Relaxed structures: R-3m KLaO2(0001) on R-3m RbNdSe2(0001)

8 cells of KLaO2(0001) on 6 of RbNdSe2(0001), with [1-210] along [1-100]; the film is strained by +1.6% and +1.6% in the plane and −1.1% along its normal. The learned potential PET-MAD placed the film on the substrate, for up to three pairs of terminations. DFT then relaxed up to 6 Å on each side of the interface, with the rest of the substrate held and the rest of the film rigid, and the same atoms of each slab alone.

The interface (24 K, 24 La, 18 Nd, 48 O, 18 Rb and 36 Se atoms), relaxed in r2SCAN+rVV10:
168
Lattice="-6.5158 -3.7619 0 6.5158 -11.2857 0 0 0 56" pbc="T T F"
Rb 2.144 -11.304 7.048
Rb -0.028 -7.542 7.048
Rb -2.2 -3.78 7.048
Se -0.005 -12.542 9.117
Se -2.177 -8.78 9.117
Se 2.169 -8.778 9.085
Se -4.349 -5.018 9.117
Se -0.003 -5.016 9.085
Se -2.175 -1.254 9.085
Nd 4.358 -10.023 10.736
Nd 2.187 -6.261 10.736
Nd 0.015 -2.499 10.736
Nd 2.152 -13.804 10.762
Nd -0.02 -10.042 10.762
Nd -2.192 -6.28 10.762
Se 2.172 -11.286 12.407
Se 0 -7.524 12.407
Se 4.344 -7.524 12.407
Se -2.172 -3.762 12.407
Se 2.172 -3.762 12.407
Se 0 0 12.407
Rb 0 -12.54 14.758
Rb -2.172 -8.778 14.758
Rb 2.172 -8.778 14.758
Rb -4.344 -5.016 14.758
Rb 0 -5.016 14.758
Rb -2.172 -1.254 14.758
Se 0 -10.032 17.109
Se 4.344 -10.032 17.109
Se -2.172 -6.27 17.109
Se 2.172 -6.27 17.109
Se -4.344 -2.508 17.109
Se 0 -2.508 17.109
Nd 2.172 -11.286 18.72
Nd 0 -7.524 18.72
Nd 4.344 -7.524 18.72
Nd -2.172 -3.762 18.72
Nd 2.172 -3.762 18.72
Nd 0 0 18.72
Se 0 -12.54 20.331
Se -2.172 -8.778 20.331
Se 2.172 -8.778 20.331
Se -4.344 -5.016 20.331
Se 0 -5.016 20.331
Se -2.172 -1.254 20.331
Rb 0 -10.032 22.682
Rb 4.344 -10.032 22.682
Rb -2.172 -6.27 22.682
Rb 2.172 -6.27 22.682
Rb -4.344 -2.508 22.682
Rb 0 -2.508 22.682
Se 2.193 -11.269 25.038
Se 0.002 -7.54 25.04
Se 4.326 -7.524 25.027
Se -2.196 -3.751 25.047
Se 2.162 -3.764 25.036
Se -0.014 -0.019 25.033
Nd 0.009 -12.536 26.598
Nd -2.175 -8.787 26.647
Nd -0.025 -5.026 26.632
Nd 4.328 -12.532 26.691
Nd 2.179 -8.781 26.681
Nd -4.362 -5.014 26.652
Se 2.136 -6.237 28.249
Se 2.127 -13.785 28.271
Se -0.004 -10.058 28.252
Se 4.415 -9.992 28.252
Se -2.185 -6.294 28.261
Se -0.018 -2.545 28.25
K -4.345 -7.375 30.48
Rb 0.042 -7.715 30.602
Rb -2.384 -3.789 30.588
Rb 0.149 -12.353 30.781
K 0.111 -0.783 30.901
K 3.103 -10.537 31.002
K 3.633 -6.803 30.975
O 5.497 -10.43 32.692
O 2.323 -8.538 32.697
O 2.358 -4.872 32.739
O -4.283 -4.804 32.678
O 2.25 -12.279 32.777
O -0.974 -10.458 32.769
O -0.933 -2.824 32.751
O -0.98 -6.674 32.873
La 1.223 -14.195 33.911
La 4.451 -12.327 33.92
La -2.053 -8.54 33.939
La 1.213 -6.654 33.928
La -2.05 -4.817 33.891
La 1.193 -2.903 33.893
La 1.173 -10.413 33.95
La 4.456 -8.567 33.98
O 0.118 -12.327 35.104
O 3.368 -10.43 35.113
O 0.135 -8.56 35.123
O 3.371 -6.685 35.13
O -3.152 -6.643 35.093
O 0.108 -4.772 35.082
O -3.159 -2.921 35.075
O 0.124 -1.022 35.082
K 2.286 -12.314 36.981
K -0.972 -10.433 36.981
K 5.544 -10.433 36.981
K 2.286 -8.552 36.981
K -0.972 -6.671 36.981
K -4.229 -4.79 36.981
K 2.286 -4.79 36.981
K -0.972 -2.909 36.981
O 1.201 -14.194 38.86
O 4.458 -12.313 38.86
O 1.2 -10.432 38.86
O -2.057 -8.552 38.86
O 4.458 -8.552 38.86
O 1.2 -6.671 38.86
O -2.057 -4.79 38.86
O 1.201 -2.909 38.86
La 0.114 -12.314 40.031
La 3.372 -10.433 40.031
La 0.114 -8.552 40.031
La -3.144 -6.671 40.031
La 3.372 -6.671 40.031
La 0.114 -4.79 40.031
La -3.144 -2.909 40.031
La 0.114 -1.028 40.031
O 2.287 -12.315 41.204
O -0.971 -10.434 41.204
O 5.545 -10.434 41.204
O 2.287 -8.553 41.204
O -0.971 -6.672 41.204
O -4.229 -4.791 41.204
O 2.287 -4.791 41.204
O -0.971 -2.91 41.204
K 1.2 -14.195 43.081
K 4.458 -12.314 43.081
K 1.2 -10.433 43.081
K -2.058 -8.552 43.081
K 4.458 -8.552 43.081
K 1.2 -6.671 43.081
K -2.058 -4.79 43.081
K 1.2 -2.909 43.081
O 3.346 -10.478 44.908
O 0.088 -8.597 44.908
O -3.17 -6.716 44.908
O 0.088 -1.073 44.908
O 0.149 -12.253 44.979
O 3.407 -6.61 44.979
O 0.149 -4.729 44.979
O -3.109 -2.849 44.979
La 5.55 -10.416 46.021
La 2.292 -8.535 46.021
La -0.966 -6.654 46.021
La -4.224 -4.773 46.021
La 2.278 -12.322 46.239
La -0.98 -10.441 46.239
La 2.278 -4.799 46.239
La -0.98 -2.918 46.239
O 1.164 -14.257 47.174
O 4.422 -8.614 47.174
O 1.164 -6.733 47.174
O -2.094 -4.852 47.174
O 4.521 -12.202 47.365
O 1.263 -10.321 47.365
O -1.994 -8.44 47.365
O 1.263 -2.797 47.365
K 3.457 -10.283 48.91
K 0.199 -8.402 48.91
K -3.059 -6.521 48.91
K 0.199 -0.878 48.91

The strained slab of R-3m KLaO2(0001) alone (24 K, 24 La and 48 O atoms), relaxed in r2SCAN+rVV10:
96
Lattice="-6.5158 -3.7619 0 6.5158 -11.2857 0 0 0 32" pbc="T T F"
K 3.264 -10.561 7.15
K 3.535 -6.675 7.163
K -2.99 -6.649 7.15
K 0.024 -1.178 7.163
O 2.41 -8.564 8.636
O -4.293 -4.91 8.636
O 5.462 -10.571 8.674
O 2.435 -4.795 8.674
O 2.328 -12.244 8.816
O -1.065 -6.679 8.816
O -1.066 -10.439 8.865
O -0.93 -2.836 8.865
La 1.212 -14.176 9.786
La 1.167 -6.679 9.786
La 1.149 -10.434 9.86
La -2.043 -4.753 9.86
La 4.442 -12.328 10.028
La -2.048 -8.552 10.027
La 4.456 -8.577 9.97
La 1.212 -2.926 9.97
O 0.137 -12.349 11.046
O 0.121 -4.834 11.046
O 3.338 -10.416 11.135
O 0.172 -8.53 11.069
O 3.309 -6.703 11.098
O -3.153 -6.639 11.135
O -3.203 -2.954 11.069
O 0.162 -0.996 11.098
K 2.28 -12.317 12.961
K -0.978 -10.436 12.961
K 5.538 -10.436 12.961
K 2.28 -8.555 12.961
K -0.978 -6.674 12.961
K -4.236 -4.793 12.961
K 2.28 -4.793 12.961
K -0.978 -2.912 12.961
O 1.194 -14.198 14.839
O 4.452 -12.317 14.839
O 1.194 -10.436 14.839
O -2.064 -8.555 14.839
O 4.452 -8.555 14.839
O 1.194 -6.674 14.839
O -2.064 -4.793 14.839
O 1.194 -2.912 14.839
La 0.108 -12.317 16.01
La 3.366 -10.437 16.01
La 0.108 -8.556 16.01
La -3.15 -6.675 16.01
La 3.366 -6.675 16.01
La 0.108 -4.794 16.01
La -3.15 -2.913 16.01
La 0.108 -1.032 16.01
O 2.281 -12.319 17.184
O -0.977 -10.438 17.184
O 5.538 -10.438 17.184
O 2.28 -8.557 17.184
O -0.977 -6.676 17.184
O -4.235 -4.795 17.184
O 2.281 -4.795 17.184
O -0.977 -2.914 17.184
K 1.194 -14.198 19.061
K 4.452 -12.317 19.061
K 1.194 -10.436 19.061
K -2.064 -8.555 19.061
K 4.452 -8.555 19.061
K 1.194 -6.674 19.061
K -2.064 -4.793 19.061
K 1.194 -2.912 19.061
O 3.339 -10.481 20.888
O 0.082 -8.6 20.888
O -3.176 -6.719 20.888
O 0.082 -1.076 20.888
O 0.143 -12.257 20.958
O 3.401 -6.614 20.958
O 0.143 -4.733 20.958
O -3.115 -2.852 20.958
La 5.544 -10.419 22
La 2.286 -8.538 22
La -0.972 -6.657 22
La -4.23 -4.776 22
La 2.272 -12.326 22.219
La -0.986 -10.445 22.219
La 2.272 -4.802 22.219
La -0.986 -2.921 22.219
O 1.158 -14.26 23.153
O 4.416 -8.617 23.153
O 1.158 -6.736 23.153
O -2.1 -4.855 23.153
O 4.515 -12.205 23.344
O 1.257 -10.325 23.344
O -2.001 -8.444 23.344
O 1.257 -2.801 23.344
K 3.451 -10.286 24.889
K 0.193 -8.405 24.889
K -3.065 -6.524 24.889
K 0.193 -0.881 24.889
